Relaxed surfaces of La3Au4 (R-3)

Miller indices refer to the conventional cell with roughly a = 14.1 Å, c = 6.3 Å. A slab's termination, or an adsorbate's site, needn't be the most stable one. Unless it was free, the lattice is the bulk crystal's, which may come from another functional.

A (14-50) slab with O added as an adsorbate (24 Au, 18 La and 1 O atoms), relaxed in RPBE with the first 24 atoms held:
43
Lattice="6.38 0 0 2.1267 21.8762 0 0 0 21.8767" pbc="T T F"
Au 6.71 19.118 6.702
La 2.969 0.187 6.84
Au 3.772 15.254 6.775
La 5.644 2.985 6.866
Au 6.387 9.345 6.87
La 1.594 6.544 7.092
Au 3.096 9.446 7.094
La 4.902 12.108 7.061
Au 1.761 13.024 7.232
Au 4.648 5.802 7.25
Au 8.398 21.74 7.321
Au 2.403 3.277 7.365
La 6.832 15.862 7.369
La 3.651 18.563 7.365
Au 4.093 1.3 9.345
Au 6.785 4.896 9.327
La 4.867 8.101 9.295
La 1.351 10.738 9.35
La 7.197 19.99 9.643
Au 4.173 20.776 9.642
Au 6.46 13.601 9.735
La 3.437 14.387 9.734
Au 2.127 17.188 9.688
Au 5.317 17.188 9.688
La 0.779 1.77 10.028
Au 1.762 7.532 9.988
La 3.654 4.399 10.062
Au 4.439 11.241 10.127
Au 6.299 9.223 11.8
Au 2.051 12.741 11.915
La 6.96 15.841 12.001
La 3.805 18.556 12.017
Au 3.851 6.656 12.14
Au 2.481 21.373 12.144
La 3.604 0.398 12.325
Au 5.408 3.063 12.276
La 6.922 5.935 12.257
Au 2.15 3.168 12.499
Au 6.864 19.131 12.61
Au 3.859 15.35 12.662
La 3.046 9.553 12.774
La 5.299 12.334 12.898
O 4.179 10.896 13.993

A (14-50) slab (24 Au and 18 La atoms), relaxed in RPBE with the first 24 atoms held:
42
Lattice="6.38 0 0 2.1267 21.8762 0 0 0 21.8767" pbc="T T F"
Au 6.71 19.118 6.702
La 2.969 0.187 6.84
Au 3.772 15.254 6.775
La 5.644 2.985 6.866
Au 6.387 9.345 6.87
La 1.594 6.544 7.092
Au 3.096 9.446 7.094
La 4.902 12.108 7.061
Au 1.761 13.024 7.232
Au 4.648 5.802 7.25
Au 8.398 21.74 7.321
Au 2.403 3.277 7.365
La 6.832 15.862 7.369
La 3.651 18.563 7.365
Au 4.093 1.3 9.345
Au 6.785 4.896 9.327
La 4.867 8.101 9.295
La 1.351 10.738 9.35
La 7.197 19.99 9.643
Au 4.173 20.776 9.642
Au 6.46 13.601 9.735
La 3.437 14.387 9.734
Au 2.127 17.188 9.688
Au 5.317 17.188 9.688
La 0.77 1.768 10.032
Au 1.726 7.602 10.048
Au 4.41 11.205 10.038
La 3.641 4.405 10.083
Au 6.083 9.213 12.026
La 6.992 15.814 12.03
La 3.799 18.518 12.02
Au 3.873 6.713 12.125
Au 2.233 12.646 12.062
Au 2.483 21.352 12.142
La 3.603 0.388 12.319
Au 5.402 3.06 12.282
La 6.915 5.95 12.285
Au 2.124 3.15 12.505
La 2.846 9.521 12.508
La 5.532 12.317 12.546
Au 6.86 19.112 12.602
Au 3.93 15.256 12.672

A (4-3-11) slab (24 Au and 18 La atoms), relaxed in RPBE with the first 14 atoms held:
42
Lattice="9.2983 0 0 -1.1877 13.4173 0 0 0 24.0281" pbc="T T F"
Au 7.785 7.692 10.848
La 6.285 0.581 10.945
Au 3.188 5.628 10.917
La 1.204 2.895 11.343
Au 3.914 10.695 11.32
La 6.592 4.951 11.553
Au 0 0 11.666
La 1.518 8.466 11.78
Au 4.197 2.722 12.012
La 6.906 10.522 11.989
Au 4.923 7.789 12.416
La 1.825 12.836 12.388
Au 0.326 5.725 12.485
Au 7.839 2.399 13.18
Au 6.072 0.672 8.004
La 8.061 9.167 8.136
Au 1.471 3.005 8.268
La 9.245 0.244 8.493
Au 6.696 5.969 8.482
La 2.941 11.546 8.451
Au 1.747 8.617 8.551
La 4.54 3.453 8.737
Au 5.944 11.213 8.982
La 0.469 5.814 9.075
Au 7.775 3.086 9.231
Au 3.113 0.819 9.541
La 4.682 8.049 9.456
Au 0.163 11.27 9.834
Au 4.951 12.609 13.8
La 3.418 5.427 13.943
Au 0.31 10.397 14.086
La 7.552 7.651 14.329
Au 2.181 2.273 14.365
La 3.549 9.958 14.662
La 8.086 13.312 14.746
La 5.225 1.931 14.858
Au 1.328 7.481 14.865
Au 6.658 10.527 15.081
La -0.085 4.231 15.164
Au 6.237 4.92 15.219
Au 1.986 12.843 15.324
Au 4.823 7.454 15.917

A (4-3-11) slab (24 Au and 18 La atoms), relaxed in RPBE with the first 25 atoms held:
42
Lattice="9.2983 0 0 -1.1877 13.4173 0 0 0 24.0281" pbc="T T F"
Au 4.823 7.454 6.861
Au 1.986 12.843 7.454
La -0.085 4.231 7.614
Au 6.237 4.92 7.559
Au 6.658 10.527 7.697
La 5.225 1.931 7.92
Au 1.328 7.481 7.913
La 8.086 13.312 8.032
La 3.549 9.958 8.116
Au 2.181 2.273 8.413
La 7.552 7.651 8.449
Au 0.31 10.397 8.692
La 3.418 5.427 8.835
Au 4.951 12.609 8.978
Au 7.839 2.399 9.598
Au 0.326 5.725 10.293
Au 4.923 7.789 10.363
La 1.825 12.836 10.39
Au 4.197 2.722 10.766
La 6.906 10.522 10.789
La 1.518 8.466 10.998
Au 0 0 11.112
La 6.592 4.951 11.225
La 1.204 2.895 11.435
Au 3.914 10.695 11.458
La 6.295 0.643 11.786
Au 7.833 7.735 11.843
Au 3.215 5.516 11.969
Au 0.178 11.284 12.926
Au 3.117 0.831 13.237
La 4.683 8.043 13.313
Au 7.779 3.103 13.556
La 0.479 5.819 13.707
Au 5.948 11.219 13.786
La 4.548 3.451 14.076
Au 1.766 8.619 14.248
La 9.247 0.247 14.28
Au 6.723 5.997 14.282
La 2.949 11.558 14.317
Au 1.466 3.002 14.519
La 8.071 9.168 14.605
Au 6.088 0.664 14.746

A (4-3-11) slab with O added as an adsorbate (24 Au, 18 La and 1 O atoms), relaxed in RPBE with the first 27 atoms held:
43
Lattice="9.2983 0 0 -1.1877 13.4173 0 0 0 24.0281" pbc="T T F"
Au 6.072 0.672 6.754
La 8.061 9.167 6.886
Au 1.471 3.005 7.018
La 9.245 0.244 7.243
Au 6.696 5.969 7.232
La 2.941 11.546 7.201
Au 1.747 8.617 7.301
La 4.54 3.453 7.487
Au 5.944 11.213 7.732
La 0.469 5.814 7.825
Au 7.775 3.086 7.981
La 4.682 8.049 8.206
Au 3.113 0.819 8.291
Au 0.163 11.27 8.584
Au 7.785 7.692 9.598
La 6.285 0.581 9.695
Au 3.188 5.628 9.667
La 1.204 2.895 10.093
Au 3.914 10.695 10.07
La 6.592 4.951 10.303
Au 0 0 10.416
La 1.518 8.466 10.53
La 6.906 10.522 10.739
Au 4.197 2.722 10.762
La 1.825 12.836 11.138
Au 0.326 5.725 11.235
Au 4.923 7.789 11.166
Au 7.822 2.451 11.553
Au 4.955 12.54 12.452
La 3.317 5.275 12.665
Au 0.29 10.41 12.81
La 7.649 7.629 13.036
Au 2.289 2.193 13.107
La 3.512 10.032 13.413
Au 1.449 7.561 13.573
La 5.644 1.842 13.744
La 7.931 13.371 13.672
Au 6.198 4.97 13.832
Au 6.648 10.46 13.844
La -0.325 3.708 14.044
Au 1.975 12.883 14.1
Au 4.801 7.468 14.445
O 7.927 1.747 14.545

A (4-3-11) slab with O added as an adsorbate (24 Au, 18 La and 1 O atoms), relaxed in RPBE with the first 25 atoms held:
43
Lattice="9.2983 0 0 -1.1877 13.4173 0 0 0 24.0281" pbc="T T F"
Au 4.823 7.454 6.861
Au 1.986 12.843 7.454
La -0.085 4.231 7.614
Au 6.237 4.92 7.559
Au 6.658 10.527 7.697
La 5.225 1.931 7.92
Au 1.328 7.481 7.913
La 8.086 13.312 8.032
La 3.549 9.958 8.116
Au 2.181 2.273 8.413
La 7.552 7.651 8.449
Au 0.31 10.397 8.692
La 3.418 5.427 8.835
Au 4.951 12.609 8.978
Au 7.839 2.399 9.598
Au 0.326 5.725 10.293
Au 4.923 7.789 10.363
La 1.825 12.836 10.39
Au 4.197 2.722 10.766
La 6.906 10.522 10.789
La 1.518 8.466 10.998
Au 0 0 11.112
La 6.592 4.951 11.225
La 1.204 2.895 11.435
Au 3.914 10.695 11.458
La 6.303 0.605 11.826
Au 3.218 5.566 12.009
Au 7.835 7.769 11.995
Au 0.296 10.962 12.274
Au 3.149 0.887 13.146
La 4.825 8.166 13.309
Au 7.774 3.03 13.546
La 0.424 5.79 13.694
Au 5.825 11.251 13.819
La 4.541 3.416 14.074
Au 6.628 5.851 14.25
Au 1.903 8.445 14.284
La 0.158 0.02 14.393
Au 1.434 2.967 14.514
La 2.46 11.599 14.453
Au 6.097 0.573 14.785
La 8.42 9.692 14.755
O 0.18 11.661 15.271

A (4-3-11) slab (24 Au and 18 La atoms), relaxed in RPBE with the first 27 atoms held:
42
Lattice="9.2983 0 0 -1.1877 13.4173 0 0 0 24.0281" pbc="T T F"
Au 6.072 0.672 6.754
La 8.061 9.167 6.886
Au 1.471 3.005 7.018
La 9.245 0.244 7.243
Au 6.696 5.969 7.232
La 2.941 11.546 7.201
Au 1.747 8.617 7.301
La 4.54 3.453 7.487
Au 5.944 11.213 7.732
La 0.469 5.814 7.825
Au 7.775 3.086 7.981
La 4.682 8.049 8.206
Au 3.113 0.819 8.291
Au 0.163 11.27 8.584
Au 7.785 7.692 9.598
La 6.285 0.581 9.695
Au 3.188 5.628 9.667
La 1.204 2.895 10.093
Au 3.914 10.695 10.07
La 6.592 4.951 10.303
Au 0 0 10.416
La 1.518 8.466 10.53
La 6.906 10.522 10.739
Au 4.197 2.722 10.762
La 1.825 12.836 11.138
Au 0.326 5.725 11.235
Au 4.923 7.789 11.166
Au 7.939 2.101 12.145
Au 4.977 12.597 12.546
La 3.401 5.404 12.68
Au 0.333 10.359 12.836
Au 2.175 2.225 13.096
La 7.58 7.635 13.061
La 3.56 9.939 13.408
La 5.22 1.911 13.621
Au 1.341 7.469 13.618
La -1.137 13.177 13.586
Au 6.258 4.889 13.804
Au 6.647 10.473 13.846
La -0.082 4.188 13.9
Au 2.05 12.806 14.079
Au 4.845 7.426 14.635

A (01-12) slab (24 Au and 18 La atoms), relaxed in RPBE with the first 14 atoms held:
42
Lattice="8.5375 0 0 0 14.3213 0 0 0 24.2695" pbc="T T F"
Au 7.743 0 10.909
Au 3.474 7.161 10.909
Au 4.786 11.958 11.548
La 1.062 5.342 11.81
Au 8.263 8.321 11.84
La 4.767 0.92 11.917
Au 6.733 3.524 12.049
La 2.605 9.899 12.207
La 7.817 11.583 12.702
Au 3.69 3.637 12.859
La 5.655 6.241 12.991
La 0.823 1.818 13.099
Au 2.16 13.161 13.069
Au 5.636 9.524 13.36
Au 0.058 14.31 7.355
Au 4.254 7.222 7.804
Au 1.4 4.865 8.797
La 6.28 12.796 8.827
Au 4.793 1.313 8.909
La 1.348 8.027 8.854
La 7.883 2.484 9.184
Au 3.272 10.619 9.181
La 4.454 4.546 9.587
Au 0.07 10.743 9.738
La 1.966 13.392 9.749
Au 7.259 6 9.945
La 5.855 8.961 9.986
Au 2.265 2.336 10.33
Au 2.54 7.217 14.094
Au 7.011 -0.001 14.223
Au 8.222 4.931 14.611
La 4.593 12.43 14.753
Au 3.275 1.136 14.929
La 8.243 8.192 14.989
La 6.013 2.805 15.162
Au 1.886 10.62 15.213
La 2.605 4.498 15.591
Au 7.171 10.972 15.786
Au 5.547 5.9 16.021
La 4.343 8.8 16
La 0.851 13.4 15.954
Au 0.464 2.223 16.079

A (01-12) slab (24 Au and 18 La atoms), relaxed in RPBE with the first 26 atoms held:
42
Lattice="8.5375 0 0 0 14.3213 0 0 0 24.2695" pbc="T T F"
Au 0.464 2.223 6.94
Au 5.547 5.9 6.998
La 4.343 8.8 7.02
La 0.851 13.4 7.065
Au 7.171 10.972 7.233
La 2.605 4.498 7.429
Au 1.886 10.62 7.806
La 6.013 2.805 7.857
La 8.243 8.192 8.031
Au 3.275 1.136 8.091
La 4.593 12.43 8.266
Au 8.222 4.931 8.408
Au 7.011 -0.001 8.796
Au 2.54 7.217 8.925
Au 5.636 9.524 9.659
La 0.823 1.818 9.921
La 5.655 6.241 10.028
Au 2.16 13.161 9.951
Au 3.69 3.637 10.16
La 7.817 11.583 10.318
La 2.605 9.899 10.813
Au 6.733 3.524 10.971
La 4.767 0.92 11.102
La 1.062 5.342 11.21
Au 8.263 8.321 11.18
Au 4.786 11.958 11.471
Au 7.756 14.291 11.905
Au 3.42 7.173 12.012
Au 2.28 2.332 12.698
La 5.833 8.943 13.026
Au 7.259 6.003 13.083
La 1.949 13.391 13.234
Au 0.085 10.721 13.277
La 4.442 4.585 13.422
La 7.87 2.431 13.766
Au 3.26 10.618 13.831
Au 4.799 1.324 14.108
La 6.324 12.818 14.111
Au 1.375 4.832 14.221
La 1.37 7.997 14.153
Au 4.266 7.223 15.224
Au 0.064 14.31 15.629

A (01-12) slab with O added as an adsorbate (24 Au, 18 La and 1 O atoms), relaxed in RPBE with the first 24 atoms held:
43
Lattice="8.5375 0 0 0 14.3213 0 0 0 24.2695" pbc="T T F"
Au 0.058 14.31 6.105
Au 4.254 7.222 6.554
Au 1.4 4.865 7.547
La 1.348 8.027 7.604
La 6.28 12.796 7.577
Au 4.793 1.313 7.659
La 7.883 2.484 7.934
Au 3.272 10.619 7.931
La 4.454 4.546 8.337
Au 0.07 10.743 8.488
La 1.966 13.392 8.499
Au 7.259 6 8.695
La 5.855 8.961 8.736
Au 2.265 2.336 9.08
Au 7.743 0 9.659
Au 3.474 7.161 9.659
Au 4.786 11.958 10.298
La 1.062 5.342 10.56
Au 8.263 8.321 10.59
La 4.767 0.92 10.667
Au 6.733 3.524 10.799
La 2.605 9.899 10.957
La 7.817 11.583 11.452
Au 3.69 3.637 11.609
La 5.816 6.294 11.702
Au 2.127 13.112 11.733
La 0.827 1.806 11.835
Au 5.586 9.457 12.228
Au 2.825 7.136 12.419
Au 6.928 0.008 12.993
Au 8.149 4.872 13.297
La 4.549 12.318 13.481
Au 3.292 1.014 13.609
La 5.907 2.84 13.889
Au 1.819 10.7 13.921
La 0.087 7.97 14.098
Au 7.326 10.961 14.429
La 2.371 4.95 14.595
La 0.829 13.492 14.668
Au 0.429 2.306 14.804
Au 5.554 5.869 14.776
La 3.712 8.424 14.972
O 1.894 7.11 15.386

A (01-12) slab with O added as an adsorbate (24 Au, 18 La and 1 O atoms), relaxed in RPBE with the first 24 atoms held:
43
Lattice="8.5375 0 0 0 14.3213 0 0 0 24.2695" pbc="T T F"
Au 0.058 14.31 6.105
Au 4.254 7.222 6.554
Au 1.4 4.865 7.547
La 1.348 8.027 7.604
La 6.28 12.796 7.577
Au 4.793 1.313 7.659
La 7.883 2.484 7.934
Au 3.272 10.619 7.931
La 4.454 4.546 8.337
Au 0.07 10.743 8.488
La 1.966 13.392 8.499
Au 7.259 6 8.695
La 5.855 8.961 8.736
Au 2.265 2.336 9.08
Au 7.743 0 9.659
Au 3.474 7.161 9.659
Au 4.786 11.958 10.298
La 1.062 5.342 10.56
Au 8.263 8.321 10.59
La 4.767 0.92 10.667
Au 6.733 3.524 10.799
La 2.605 9.899 10.957
La 7.817 11.583 11.452
Au 3.69 3.637 11.609
La 5.71 6.266 11.704
Au 2.115 13.079 11.69
La 0.774 1.801 11.818
Au 5.642 9.462 12.016
Au 2.728 7.183 12.856
Au 6.97 14.281 12.951
Au 8.196 4.836 13.302
Au 3.211 0.953 13.523
La 4.568 12.396 13.46
La 8.385 8.216 13.717
Au 1.909 10.641 13.961
La 5.914 2.777 14.149
Au 7.139 10.948 14.516
La 2.634 4.446 14.557
La 0.8 13.362 14.67
Au 0.434 2.146 14.828
Au 6.149 6.383 14.815
La 4.429 8.894 14.751
O 4.447 3.753 15.384

A (01-12) slab (24 Au and 18 La atoms), relaxed in RPBE with the first 24 atoms held:
42
Lattice="8.5375 0 0 0 14.3213 0 0 0 24.2695" pbc="T T F"
Au 0.058 14.31 6.105
Au 4.254 7.222 6.554
Au 1.4 4.865 7.547
La 1.348 8.027 7.604
La 6.28 12.796 7.577
Au 4.793 1.313 7.659
La 7.883 2.484 7.934
Au 3.272 10.619 7.931
La 4.454 4.546 8.337
Au 0.07 10.743 8.488
La 1.966 13.392 8.499
Au 7.259 6 8.695
La 5.855 8.961 8.736
Au 2.265 2.336 9.08
Au 7.743 0 9.659
Au 3.474 7.161 9.659
Au 4.786 11.958 10.298
La 1.062 5.342 10.56
Au 8.263 8.321 10.59
La 4.767 0.92 10.667
Au 6.733 3.524 10.799
La 2.605 9.899 10.957
La 7.817 11.583 11.452
Au 3.69 3.637 11.609
La 5.683 6.266 11.689
Au 2.139 13.125 11.731
La 0.821 1.773 11.805
Au 5.644 9.453 12.041
Au 2.524 7.211 12.832
Au 6.987 14.318 12.982
Au 8.208 4.947 13.359
La 4.571 12.42 13.482
Au 3.268 1.113 13.659
La 8.245 8.186 13.744
La 5.997 2.82 13.891
Au 1.869 10.615 13.954
La 2.581 4.492 14.328
Au 7.152 10.966 14.51
Au 5.533 5.901 14.736
La 4.33 8.798 14.715
La 0.846 13.397 14.675
Au 0.444 2.215 14.786
